Relaxed structures from a DFT study of Al at the Σ5 (001) twist grain boundary in fcc Rh

They can include metastable forms and reference structures, such as a clean host or a free molecule. Learned potentials proposed many of the starting structures, and made any amorphous part.

A periodic cell (AlRh149), relaxed in r2SCAN with the first 20 atoms held:
150
Lattice="6.0093 6.0093 0 -6.0093 6.0093 0 -1.7949 2.9904 29.013" pbc="T T T"
Rh 1.199 3.612 0.053
Rh 1.199 9.621 0.053
Rh -1.803 6.61 1.849
Rh 4.206 6.611 1.849
Rh 0.623 1.818 2.097
Rh -0.586 4.186 2.097
Rh -4.228 5.393 2.096
Rh 1.781 5.392 2.096
Rh 0.623 7.827 2.097
Rh -3.02 9.035 2.098
Rh 2.989 9.035 2.098
Rh -0.586 10.195 2.097
Rh -1.814 4.178 28.816
Rh -4.18 5.386 28.814
Rh -3.021 7.82 28.818
Rh 2.988 7.82 28.818
Rh -5.389 9.029 28.817
Rh 0.62 9.029 28.817
Rh -1.814 10.187 28.816
Rh -4.18 11.394 28.814
Rh -1.205 2.392 3.914
Rh -2.399 4.823 3.916
Rh 3.61 4.822 3.917
Rh -0.011 6.013 3.917
Rh -3.594 7.207 3.916
Rh 2.416 7.207 3.917
Rh -1.204 8.402 3.914
Rh -0.012 12.022 3.917
Rh 1.204 3.607 3.954
Rh 1.204 9.617 3.954
Rh 0.602 1.797 5.828
Rh -0.606 4.21 5.828
Rh -4.202 5.418 5.833
Rh 1.807 5.418 5.834
Rh -1.8 6.611 5.829
Rh 4.209 6.612 5.83
Rh 0.602 7.806 5.828
Rh -2.995 9.014 5.828
Rh 3.014 9.014 5.828
Rh -0.606 10.22 5.828
Rh -1.192 2.406 7.727
Rh 1.2 3.609 7.733
Rh -2.408 4.804 7.729
Rh 0.003 6.011 7.729
Rh -3.596 7.22 7.73
Rh 2.413 7.22 7.73
Rh -1.192 8.415 7.727
Rh 1.198 9.618 7.733
Rh -2.406 10.814 7.728
Rh 0.004 12.022 7.73
Rh -0.595 4.218 9.63
Rh -4.203 5.411 9.632
Rh 1.807 5.414 9.63
Rh -1.803 6.607 9.626
Rh 4.209 6.607 9.626
Rh -5.396 7.813 9.631
Rh 0.612 7.814 9.632
Rh -3.008 9.019 9.631
Rh 3.002 9.02 9.632
Rh -0.596 10.227 9.631
Rh -1.197 2.409 11.506
Rh 1.212 3.624 11.543
Rh -2.407 4.817 11.544
Rh 0.017 6.015 11.542
Rh -3.604 7.201 11.545
Rh 2.407 7.199 11.543
Rh -1.2 8.418 11.505
Rh 1.211 9.631 11.547
Rh -2.409 10.827 11.543
Rh 0.017 12.02 11.542
Rh -0.613 4.2 13.358
Rh -1.773 6.632 13.365
Rh 4.236 6.631 13.367
Rh -5.416 7.844 13.36
Rh 0.6 7.847 13.36
Rh -2.983 8.999 13.362
Rh 3.031 8.998 13.361
Rh -0.62 10.207 13.361
Rh -4.2 5.419 13.597
Rh 1.808 5.418 13.607
Rh -1.193 2.387 15.408
Rh -1.198 8.411 15.407
Rh 0.014 4.815 15.658
Rh -2.41 5.975 15.656
Rh -4.782 7.171 15.65
Rh 1.22 7.184 15.663
Rh -3.639 9.616 15.655
Rh 2.383 9.616 15.654
Rh 0.018 10.828 15.656
Rh -2.426 11.981 15.657
Al 3.043 7.799 17.447
Rh -1.812 4.163 17.467
Rh -4.189 5.378 17.509
Rh 1.805 5.404 17.51
Rh -0.591 6.622 17.472
Rh -2.99 7.803 17.472
Rh -5.437 8.987 17.472
Rh 0.602 8.99 17.47
Rh -1.812 10.204 17.471
Rh -0.617 12.63 17.461
Rh -1.208 2.387 19.383
Rh -0.011 4.793 19.386
Rh -2.39 5.997 19.387
Rh -4.812 7.2 19.383
Rh 1.206 7.21 19.382
Rh -1.199 8.406 19.388
Rh -3.61 9.595 19.386
Rh 2.404 9.588 19.388
Rh -0.012 10.809 19.382
Rh -2.404 12.018 19.38
Rh -1.809 4.194 21.283
Rh -4.213 5.405 21.29
Rh 1.805 5.401 21.283
Rh -0.603 6.593 21.293
Rh -3.004 7.796 21.281
Rh 3.005 7.796 21.279
Rh -5.402 9.013 21.286
Rh 0.599 9.007 21.281
Rh -1.802 10.199 21.286
Rh -0.597 12.61 21.285
Rh 0.007 4.797 23.189
Rh -2.396 5.997 23.184
Rh -4.804 7.202 23.183
Rh 1.201 7.208 23.184
Rh -7.215 8.402 23.178
Rh -1.21 8.408 23.18
Rh -3.61 9.602 23.18
Rh 2.405 9.605 23.181
Rh 0.006 10.807 23.188
Rh -2.403 12.003 23.183
Rh -1.791 4.198 25.085
Rh -4.204 5.407 25.084
Rh -0.6 6.603 25.082
Rh -3.002 7.796 25.083
Rh 3.009 7.796 25.082
Rh -5.415 9 25.085
Rh 0.595 9.003 25.084
Rh -1.794 10.208 25.084
Rh -4.208 11.417 25.084
Rh -0.6 12.61 25.081
Rh 0 4.813 27.002
Rh -2.388 6.006 26.997
Rh -4.816 7.198 26.998
Rh 1.191 7.201 26.997
Rh -7.204 8.389 26.999
Rh -1.196 8.393 26.999
Rh -3.603 9.606 26.96
Rh 2.408 9.607 26.959
Rh -0.001 10.822 27.001
Rh -2.39 12.014 26.995

A periodic cell (AlRh149), relaxed in r2SCAN with the first 20 atoms held:
150
Lattice="6.0093 6.0093 0 -6.0093 6.0093 0 -1.7949 2.9904 29.013" pbc="T T T"
Rh 1.199 3.612 0.053
Rh 1.199 9.621 0.053
Rh -1.803 6.61 1.849
Rh 4.206 6.611 1.849
Rh 0.623 1.818 2.097
Rh -0.586 4.186 2.097
Rh -4.228 5.393 2.096
Rh 1.781 5.392 2.096
Rh 0.623 7.827 2.097
Rh -3.02 9.035 2.098
Rh 2.989 9.035 2.098
Rh -0.586 10.195 2.097
Rh -1.814 4.178 28.816
Rh -4.18 5.386 28.814
Rh -3.021 7.82 28.818
Rh 2.988 7.82 28.818
Rh -5.389 9.029 28.817
Rh 0.62 9.029 28.817
Rh -1.814 10.187 28.816
Rh -4.18 11.394 28.814
Rh -1.202 2.387 3.915
Rh -2.399 4.816 3.919
Rh 3.612 4.819 3.917
Rh -0.012 6.01 3.918
Rh -3.592 7.203 3.913
Rh 2.417 7.203 3.914
Rh -1.204 8.398 3.914
Rh -0.009 12.018 3.917
Rh 1.205 3.605 3.956
Rh 1.205 9.611 3.955
Rh 0.606 1.788 5.829
Rh -0.604 4.202 5.83
Rh -4.198 5.407 5.833
Rh 1.81 5.411 5.835
Rh -1.798 6.603 5.83
Rh 4.214 6.604 5.831
Rh 0.601 7.798 5.831
Rh -2.993 9.008 5.827
Rh 3.017 9.005 5.83
Rh -0.603 10.211 5.828
Rh -1.187 2.395 7.73
Rh 1.204 3.597 7.736
Rh -2.404 4.793 7.733
Rh 0.007 6.001 7.733
Rh -3.593 7.208 7.728
Rh 2.417 7.21 7.73
Rh -1.194 8.405 7.731
Rh 1.201 9.601 7.737
Rh -2.402 10.809 7.731
Rh 0.013 12.008 7.733
Rh -0.589 4.203 9.636
Rh -4.208 5.407 9.627
Rh 1.809 5.395 9.633
Rh -1.794 6.585 9.63
Rh 4.206 6.583 9.621
Rh -5.39 7.804 9.637
Rh 0.622 7.809 9.629
Rh -2.988 8.997 9.621
Rh 3.011 9.009 9.638
Rh -0.592 10.216 9.631
Rh -1.19 2.392 11.502
Rh 0.022 5.984 11.546
Rh 2.412 7.181 11.543
Rh -1.204 8.393 11.503
Rh 1.223 9.613 11.546
Rh -2.409 10.812 11.543
Rh 0.031 12.008 11.544
Rh 1.211 3.611 11.554
Rh -2.397 4.793 11.552
Rh -3.59 7.181 11.559
Rh 0.584 7.814 13.349
Al -0.634 4.147 13.353
Rh -1.741 6.608 13.392
Rh 4.251 6.615 13.366
Rh -5.417 7.816 13.364
Rh -2.985 8.991 13.36
Rh 3.017 8.961 13.373
Rh -0.609 10.184 13.353
Rh -4.172 5.376 13.598
Rh 1.798 5.384 13.593
Rh -1.192 2.442 15.375
Rh -1.206 8.417 15.418
Rh -0.014 4.855 15.601
Rh 1.23 7.211 15.645
Rh -3.644 9.634 15.644
Rh 0.008 10.853 15.646
Rh -2.444 6 15.671
Rh -4.802 7.201 15.665
Rh 2.378 9.646 15.655
Rh -2.43 12.005 15.652
Rh -1.804 4.202 17.463
Rh -4.217 5.418 17.515
Rh 1.798 5.421 17.499
Rh -0.61 6.638 17.465
Rh -3.005 7.829 17.476
Rh 3.014 7.825 17.466
Rh -5.438 9.03 17.456
Rh 0.583 9.02 17.468
Rh -1.811 10.21 17.463
Rh -0.613 12.64 17.472
Rh -1.208 2.414 19.381
Rh -0.013 4.813 19.377
Rh -2.399 6.019 19.383
Rh -4.817 7.228 19.383
Rh 1.195 7.225 19.382
Rh -1.206 8.419 19.381
Rh -3.61 9.617 19.382
Rh 2.398 9.614 19.385
Rh -0.019 10.821 19.383
Rh -2.404 12.029 19.381
Rh -1.812 4.212 21.28
Rh -4.211 5.417 21.282
Rh 1.797 5.414 21.285
Rh -0.598 6.616 21.284
Rh -3.008 7.811 21.28
Rh 3.001 7.811 21.281
Rh -5.413 9.024 21.28
Rh 0.596 9.025 21.28
Rh -1.814 10.219 21.281
Rh -0.602 12.624 21.283
Rh 0.003 4.81 23.184
Rh -2.405 6.006 23.184
Rh -4.811 7.22 23.185
Rh 1.199 7.22 23.185
Rh -7.22 8.415 23.179
Rh -1.209 8.415 23.18
Rh -3.608 9.616 23.182
Rh 2.401 9.618 23.18
Rh 0.003 10.819 23.184
Rh -2.406 12.015 23.186
Rh -1.794 4.207 25.083
Rh -4.209 5.416 25.083
Rh -0.603 6.61 25.081
Rh -3.003 7.804 25.082
Rh 3.006 7.804 25.082
Rh -5.417 9.011 25.083
Rh 0.593 9.011 25.083
Rh -1.794 10.216 25.083
Rh -4.209 11.424 25.083
Rh -0.602 12.619 25.081
Rh -0.001 4.817 26.998
Rh -2.389 6.01 26.996
Rh -4.819 7.203 26.997
Rh 1.191 7.203 26.998
Rh -7.206 8.396 26.998
Rh -1.197 8.396 26.998
Rh -3.603 9.611 26.959
Rh 2.406 9.61 26.959
Rh -0.001 10.826 26.998
Rh -2.389 12.019 26.996

A periodic cell (AlRh149), relaxed in r2SCAN with the first 20 atoms held:
150
Lattice="6.0093 6.0093 0 -6.0093 6.0093 0 -1.7949 2.9904 29.013" pbc="T T T"
Rh 1.199 3.612 0.053
Rh 1.199 9.621 0.053
Rh -1.803 6.61 1.849
Rh 4.206 6.611 1.849
Rh 0.623 1.818 2.097
Rh -0.586 4.186 2.097
Rh -4.228 5.393 2.096
Rh 1.781 5.392 2.096
Rh 0.623 7.827 2.097
Rh -3.02 9.035 2.098
Rh 2.989 9.035 2.098
Rh -0.586 10.195 2.097
Rh -1.814 4.178 28.816
Rh -4.18 5.386 28.814
Rh -3.021 7.82 28.818
Rh 2.988 7.82 28.818
Rh -5.389 9.029 28.817
Rh 0.62 9.029 28.817
Rh -1.814 10.187 28.816
Rh -4.18 11.394 28.814
Rh -1.209 2.387 3.916
Rh -2.403 4.818 3.914
Rh 3.607 4.819 3.914
Rh -0.016 6.01 3.917
Rh -3.597 7.206 3.919
Rh 2.411 7.203 3.917
Rh -1.208 8.398 3.914
Rh -0.012 12.018 3.918
Rh 1.199 3.604 3.955
Rh 1.202 9.613 3.955
Rh 0.594 1.79 5.83
Rh -0.614 4.204 5.83
Rh -4.207 5.411 5.836
Rh 1.797 5.41 5.834
Rh -1.807 6.606 5.831
Rh 4.201 6.604 5.83
Rh 0.595 7.8 5.828
Rh -3.002 9.007 5.829
Rh 3.008 9.005 5.829
Rh -0.611 10.214 5.828
Rh -1.203 2.394 7.73
Rh 1.189 3.599 7.737
Rh -2.415 4.795 7.73
Rh -0.012 6.003 7.734
Rh -3.606 7.209 7.734
Rh 2.402 7.204 7.734
Rh -1.201 8.411 7.731
Rh 1.196 9.606 7.734
Rh -2.418 10.804 7.726
Rh -0.008 12.009 7.733
Rh -0.605 4.2 9.637
Rh -4.218 5.402 9.633
Rh 1.803 5.41 9.627
Rh -1.804 6.588 9.624
Rh 4.2 6.592 9.633
Rh -5.41 7.799 9.636
Rh 0.602 7.802 9.631
Rh -3.028 9.004 9.635
Rh 2.979 9.014 9.627
Rh -0.618 10.199 9.62
Rh -1.211 2.39 11.502
Rh -2.428 4.799 11.545
Rh -0.001 5.99 11.544
Rh -3.632 7.188 11.545
Rh 2.396 7.178 11.544
Rh -1.22 8.411 11.503
Rh 1.198 9.622 11.545
Rh 1.188 3.603 11.553
Rh -2.428 10.801 11.557
Rh 0.006 12.008 11.553
Rh -1.802 6.627 13.35
Rh -0.651 4.195 13.376
Rh 4.21 6.618 13.366
Al -5.466 7.844 13.352
Rh 0.571 7.822 13.354
Rh -3.004 8.952 13.39
Rh 3.013 8.966 13.366
Rh -0.622 10.194 13.362
Rh -4.228 5.411 13.591
Rh 1.773 5.371 13.597
Rh -1.16 2.393 15.378
Rh -1.189 8.413 15.419
Rh -2.393 5.981 15.649
Rh -4.748 7.222 15.594
Rh 1.246 7.198 15.642
Rh 0.027 10.853 15.646
Rh 0.039 4.83 15.659
Rh 2.397 9.641 15.65
Rh -3.608 9.654 15.669
Rh -2.404 12.011 15.669
Rh -1.784 4.194 17.466
Rh -4.185 5.411 17.5
Rh 1.821 5.417 17.515
Rh -0.585 6.627 17.467
Rh -2.968 7.82 17.466
Rh 3.033 7.823 17.472
Rh -5.403 9.011 17.464
Rh 0.604 9.019 17.463
Rh -1.779 10.213 17.475
Rh -0.574 12.649 17.454
Rh -1.182 2.408 19.381
Rh 0.007 4.811 19.384
Rh -2.38 6.015 19.38
Rh -4.794 7.22 19.379
Rh 1.214 7.226 19.384
Rh -1.185 8.416 19.381
Rh -3.587 9.608 19.383
Rh 2.421 9.614 19.381
Rh 0.009 10.82 19.381
Rh -2.378 12.027 19.382
Rh -1.794 4.209 21.281
Rh -4.193 5.412 21.284
Rh 1.819 5.412 21.282
Rh -0.581 6.612 21.284
Rh -2.99 7.807 21.28
Rh 3.018 7.811 21.279
Rh -5.395 9.021 21.279
Rh 0.613 9.023 21.28
Rh -1.794 10.218 21.28
Rh -0.582 12.622 21.284
Rh 0.018 4.807 23.183
Rh -2.391 6.003 23.186
Rh -4.796 7.218 23.184
Rh 1.213 7.218 23.184
Rh -7.206 8.413 23.18
Rh -1.196 8.412 23.18
Rh -3.593 9.614 23.181
Rh 2.415 9.615 23.183
Rh 0.016 10.817 23.184
Rh -2.392 12.014 23.184
Rh -1.785 4.205 25.084
Rh -4.2 5.414 25.083
Rh -0.592 6.608 25.081
Rh -2.993 7.803 25.081
Rh 3.016 7.803 25.081
Rh -5.407 9.009 25.083
Rh 0.602 9.009 25.083
Rh -1.785 10.215 25.084
Rh -4.199 11.423 25.083
Rh -0.593 12.618 25.081
Rh 0.003 4.817 26.997
Rh -2.384 6.009 26.997
Rh -4.813 7.203 26.997
Rh 1.196 7.202 26.997
Rh -7.201 8.395 26.998
Rh -1.192 8.396 26.998
Rh -3.599 9.61 26.959
Rh 2.41 9.61 26.96
Rh 0.003 10.826 26.998
Rh -2.384 12.018 26.997

A periodic cell (Rh150), relaxed in r2SCAN with the first 20 atoms held:
150
Lattice="6.0093 6.0093 0 -6.0093 6.0093 0 -1.7949 2.9904 29.013" pbc="T T T"
Rh 1.199 3.612 0.053
Rh 1.199 9.621 0.053
Rh -1.803 6.61 1.849
Rh 4.206 6.611 1.849
Rh 0.623 1.818 2.097
Rh -0.586 4.186 2.097
Rh -4.228 5.393 2.096
Rh 1.781 5.392 2.096
Rh 0.623 7.827 2.097
Rh -3.02 9.035 2.098
Rh 2.989 9.035 2.098
Rh -0.586 10.195 2.097
Rh -1.814 4.178 28.816
Rh -4.18 5.386 28.814
Rh -3.021 7.82 28.818
Rh 2.988 7.82 28.818
Rh -5.389 9.029 28.817
Rh 0.62 9.029 28.817
Rh -1.814 10.187 28.816
Rh -4.18 11.394 28.814
Rh -1.206 2.392 3.914
Rh -2.4 4.822 3.916
Rh 3.609 4.822 3.916
Rh -0.013 6.012 3.916
Rh -3.595 7.207 3.916
Rh 2.414 7.207 3.916
Rh -1.206 8.401 3.913
Rh -0.013 12.022 3.916
Rh 1.203 3.607 3.954
Rh 1.203 9.616 3.954
Rh 0.6 1.796 5.828
Rh -0.609 4.21 5.827
Rh -4.204 5.417 5.833
Rh 1.805 5.417 5.833
Rh -1.803 6.61 5.828
Rh 4.207 6.611 5.828
Rh 0.6 7.806 5.828
Rh -2.997 9.013 5.827
Rh 3.012 9.013 5.827
Rh -0.609 10.219 5.827
Rh -1.196 2.405 7.725
Rh 1.195 3.608 7.732
Rh -2.411 4.804 7.728
Rh 0 6.011 7.729
Rh -3.599 7.219 7.729
Rh 2.41 7.219 7.729
Rh -1.196 8.415 7.725
Rh 1.195 9.617 7.732
Rh -2.411 10.813 7.728
Rh 0 12.02 7.729
Rh -0.6 4.217 9.63
Rh -4.208 5.412 9.629
Rh 1.802 5.412 9.629
Rh -1.806 6.605 9.624
Rh 4.203 6.605 9.624
Rh -5.401 7.812 9.63
Rh 0.608 7.812 9.63
Rh -3.013 9.019 9.63
Rh 2.997 9.019 9.63
Rh -0.6 10.226 9.63
Rh -1.204 2.406 11.503
Rh 1.205 3.621 11.544
Rh -2.415 4.815 11.541
Rh 0.012 6.01 11.542
Rh -3.61 7.2 11.541
Rh 2.399 7.2 11.541
Rh -1.204 8.416 11.503
Rh 1.205 9.631 11.544
Rh -2.415 10.825 11.541
Rh 0.012 12.019 11.542
Rh -0.624 4.195 13.361
Rh -1.783 6.63 13.361
Rh 4.226 6.63 13.361
Rh -5.425 7.839 13.362
Rh 0.585 7.839 13.362
Rh -2.988 8.995 13.358
Rh 3.021 8.995 13.358
Rh -0.624 10.205 13.361
Rh -4.207 5.41 13.605
Rh 1.804 5.41 13.605
Rh -1.199 2.395 15.406
Rh -1.199 8.405 15.407
Rh -4.781 7.185 15.65
Rh 1.229 7.185 15.65
Rh 0.02 4.82 15.656
Rh -2.414 5.977 15.653
Rh -3.626 9.622 15.653
Rh 2.383 9.621 15.653
Rh 0.02 10.83 15.656
Rh -2.414 11.987 15.653
Rh -1.796 4.183 17.471
Rh -4.203 5.399 17.51
Rh 1.807 5.399 17.51
Rh -0.6 6.615 17.471
Rh -2.988 7.807 17.471
Rh 3.021 7.807 17.472
Rh -5.417 9 17.472
Rh 0.592 9 17.473
Rh -1.796 10.193 17.471
Rh -0.6 12.624 17.471
Rh -1.197 2.394 19.388
Rh -0.005 4.797 19.385
Rh -2.392 6.003 19.385
Rh -4.806 7.209 19.387
Rh 1.203 7.209 19.387
Rh -1.197 8.404 19.388
Rh -3.6 9.598 19.385
Rh 2.41 9.598 19.385
Rh -0.005 10.806 19.385
Rh -2.392 12.013 19.385
Rh -1.805 4.198 21.283
Rh -4.203 5.4 21.286
Rh 1.806 5.4 21.286
Rh -0.591 6.602 21.288
Rh -3.001 7.797 21.283
Rh 3.009 7.798 21.283
Rh -5.406 9.011 21.283
Rh 0.603 9.011 21.283
Rh -1.805 10.208 21.283
Rh -0.591 12.611 21.288
Rh 0.009 4.799 23.187
Rh -2.399 5.996 23.187
Rh -4.804 7.209 23.187
Rh 1.205 7.209 23.187
Rh -7.214 8.404 23.182
Rh -1.204 8.404 23.182
Rh -3.602 9.606 23.184
Rh 2.407 9.606 23.184
Rh 0.009 10.809 23.187
Rh -2.399 12.005 23.187
Rh -1.79 4.2 25.085
Rh -4.205 5.408 25.085
Rh -0.598 6.603 25.082
Rh -2.999 7.797 25.083
Rh 3.01 7.797 25.083
Rh -5.413 9.003 25.085
Rh 0.597 9.003 25.085
Rh -1.79 10.209 25.085
Rh -4.205 11.418 25.085
Rh -0.598 12.612 25.082
Rh 0.001 4.814 26.999
Rh -2.387 6.006 26.997
Rh -4.817 7.2 26.998
Rh 1.193 7.2 26.998
Rh -7.204 8.392 26.999
Rh -1.194 8.392 26.999
Rh -3.601 9.607 26.96
Rh 2.408 9.607 26.96
Rh 0.001 10.823 26.999
Rh -2.387 12.015 26.997

A slab (AlRh149), relaxed in r2SCAN with the first 20 atoms held:
150
Lattice="6.0093 6.0093 0 -6.0093 6.0093 0 0 0 39.71" pbc="T T F"
Rh 0.605 3.029 19.661
Rh -1.831 4.188 19.656
Rh 4.178 4.187 19.656
Rh -4.195 5.39 19.652
Rh 1.814 5.39 19.652
Rh -3.036 7.826 19.664
Rh 2.973 7.825 19.664
Rh 0.605 9.038 19.661
Rh -0.605 6.606 19.913
Rh 5.404 6.606 19.913
Rh -3.582 3.59 21.702
Rh 2.427 3.589 21.702
Rh -1.147 4.804 21.945
Rh -2.357 7.175 21.948
Rh 3.652 7.175 21.948
Rh -1.147 10.813 21.945
Rh 0.012 2.368 21.956
Rh -4.791 6.016 21.954
Rh 1.218 6.016 21.954
Rh 0.012 8.377 21.956
Rh 1.185 1.203 6.499
Rh -1.203 2.416 6.47
Rh -3.612 3.614 6.497
Rh 2.38 3.614 6.476
Al -0.009 4.808 6.494
Rh -2.396 6.001 6.476
Rh 3.595 6.001 6.497
Rh 1.184 7.198 6.471
Rh -1.204 8.412 6.499
Rh -0.009 10.817 6.506
Rh 0.587 3.01 8.315
Rh -1.807 4.207 8.315
Rh 4.188 4.2 8.31
Rh -4.206 5.415 8.311
Rh 1.788 5.407 8.316
Rh -0.605 6.606 8.315
Rh 5.39 6.62 8.31
Rh -3.013 7.812 8.307
Rh 2.996 7.812 8.304
Rh 0.602 9.005 8.309
Rh -1.208 2.406 10.22
Rh 2.392 3.608 10.217
Rh -0.01 4.808 10.216
Rh -2.41 6.008 10.219
Rh 3.608 6.02 10.226
Rh -4.808 7.198 10.226
Rh 1.19 7.208 10.22
Rh -1.219 8.425 10.226
Rh 2.383 9.605 10.225
Rh -0.01 10.816 10.21
Rh 0.589 3.002 12.122
Rh -1.814 4.209 12.122
Rh -4.22 5.415 12.122
Rh 1.796 5.407 12.122
Rh -0.609 6.613 12.127
Rh 5.394 6.606 12.127
Rh -3.014 7.811 12.129
Rh 2.996 7.811 12.13
Rh 0.596 9.018 12.122
Rh -1.808 10.21 12.122
Rh 1.19 1.208 14.025
Rh -1.218 2.403 14.024
Rh 2.394 3.605 14.021
Rh -0.004 4.808 14.025
Rh -2.414 6.004 14.024
Rh 3.596 6.001 14.025
Rh 1.193 7.217 14.024
Rh -1.215 8.412 14.026
Rh 2.394 9.617 14.021
Rh -0.004 10.817 14.027
Rh 0.582 3.001 15.922
Rh -1.805 4.209 15.921
Rh 4.205 4.206 15.923
Rh -4.219 5.417 15.925
Rh 1.792 5.415 15.922
Rh -0.61 6.611 15.921
Rh 5.398 6.61 15.924
Rh -3.012 7.804 15.927
Rh 2.997 7.804 15.927
Rh 0.583 9.012 15.924
Rh 1.179 1.199 17.841
Rh -1.208 2.391 17.84
Rh 2.392 3.605 17.8
Rh -0.014 4.819 17.837
Rh -2.399 6.013 17.839
Rh 3.609 6.013 17.838
Rh 1.179 7.207 17.842
Rh -1.208 8.399 17.839
Rh 2.393 9.613 17.8
Rh -0.014 10.829 17.838
Rh -0.571 0.582 23.809
Rh -1.785 2.992 23.771
Rh 0.644 4.186 23.772
Rh -2.977 5.38 23.77
Rh 3.033 5.38 23.77
Rh -0.571 6.592 23.81
Rh -4.172 7.809 23.774
Rh 1.838 7.809 23.774
Rh -1.785 9.001 23.771
Rh 0.644 10.195 23.771
Rh 0.031 2.395 25.685
Rh -3.575 3.589 25.686
Rh 2.435 3.589 25.685
Rh -1.174 4.783 25.685
Rh -4.77 5.99 25.685
Rh 1.24 5.99 25.685
Rh -2.38 7.196 25.685
Rh 3.629 7.196 25.685
Rh 0.031 8.404 25.685
Rh -1.174 10.792 25.684
Rh -0.571 0.584 27.584
Rh -1.773 2.982 27.58
Rh 0.631 4.196 27.58
Rh -2.969 5.392 27.581
Rh 3.04 5.392 27.581
Rh -0.571 6.594 27.584
Rh -4.183 7.796 27.581
Rh 1.827 7.796 27.581
Rh -1.773 8.991 27.58
Rh 0.631 10.205 27.58
Rh 0.029 2.388 29.492
Rh -3.576 3.589 29.488
Rh 2.433 3.589 29.488
Rh -1.173 4.79 29.492
Rh -4.777 5.993 29.492
Rh 1.232 5.993 29.492
Rh -2.375 7.195 29.492
Rh 3.634 7.195 29.492
Rh 0.029 8.397 29.492
Rh -1.173 10.8 29.492
Rh -0.572 0.584 31.398
Rh -1.774 2.989 31.396
Rh 0.63 4.189 31.395
Rh -2.977 5.392 31.396
Rh 3.033 5.392 31.396
Rh -0.572 6.594 31.398
Rh -4.176 7.795 31.396
Rh 1.833 7.795 31.396
Rh -1.773 8.999 31.396
Rh 0.63 10.198 31.395
Rh 0.029 2.387 33.218
Rh -3.577 3.589 33.218
Rh 2.433 3.589 33.218
Rh -1.173 4.791 33.218
Rh -4.779 5.992 33.218
Rh 1.231 5.992 33.218
Rh -2.374 7.195 33.218
Rh 3.635 7.195 33.218
Rh 0.029 8.397 33.218
Rh -1.173 10.8 33.218
